Relaxed crystal structures

GdBiSe3 (Pnma), relaxed in r2SCAN+rVV10:
{"group": "Pnma", "cell": {"a": 7.611, "b": 10.532, "c": 6.957}, "sites": [["Gd", "4c", 0.1059, 0.25, 0.9504], ["Bi", "4b", 0, 0, 0.5], ["Se", "4c", 0.4235, 0.25, 0.1748], ["Se", "8d", 0.3199, 0.0843, 0.6692]]}

GdBiSe3 (R3c), relaxed in r2SCAN+rVV10:
{"group": "R3c", "cell": {"a": 7.308, "c": 19.502}, "sites": [["Gd", "6a", 0, 0, 0.155], ["Bi", "6a", 0, 0, 0.3533], ["Se", "18b", 0.2983, 0.9906, 0.2519]]}

Bi2Se3 (Pnma), relaxed in r2SCAN+rVV10:
{"group": "Pnma", "cell": {"a": 7.98, "b": 10.39, "c": 7.085}, "sites": [["Bi", "4c", 0.0383, 0.25, 0.9817], ["Bi", "4b", 0, 0, 0.5], ["Se", "4c", 0.4134, 0.25, 0.1612], ["Se", "8d", 0.3221, 0.0664, 0.6588]]}

Bi2Se3 (P212121), relaxed in r2SCAN+rVV10:
{"group": "P2_12_12_1", "cell": {"a": 7.124, "b": 7.871, "c": 10.452}, "sites": [["Bi", "4a", 0.233, 0.0453, 0.2301], ["Bi", "4a", 0.2311, 0.5004, 0.9959], ["Se", "4a", 0.0394, 0.7889, 0.1024], ["Se", "4a", 0.0885, 0.5873, 0.7521], ["Se", "4a", 0.138, 0.852, 0.4548]]}

Bi2Se3 (R-3c), no spin, relaxed in r2SCAN+rVV10:
{"group": "R-3c", "cell": {"a": 7.383, "c": 19.657}, "sites": [["Bi", "12c", 0, 0, 0.1514], ["Se", "18e", 0.2987, 0, 0.25]]}

Bi2Se3 (Pbcn), no spin, relaxed in r2SCAN+rVV10:
{"group": "Pbcn", "cell": {"a": 10.499, "b": 7.217, "c": 7.862}, "sites": [["Bi", "8d", 0.103, 0.2543, 0.035], ["Se", "8d", 0.1491, 0.3901, 0.392], ["Se", "4c", 0, 0.938, 0.25]]}
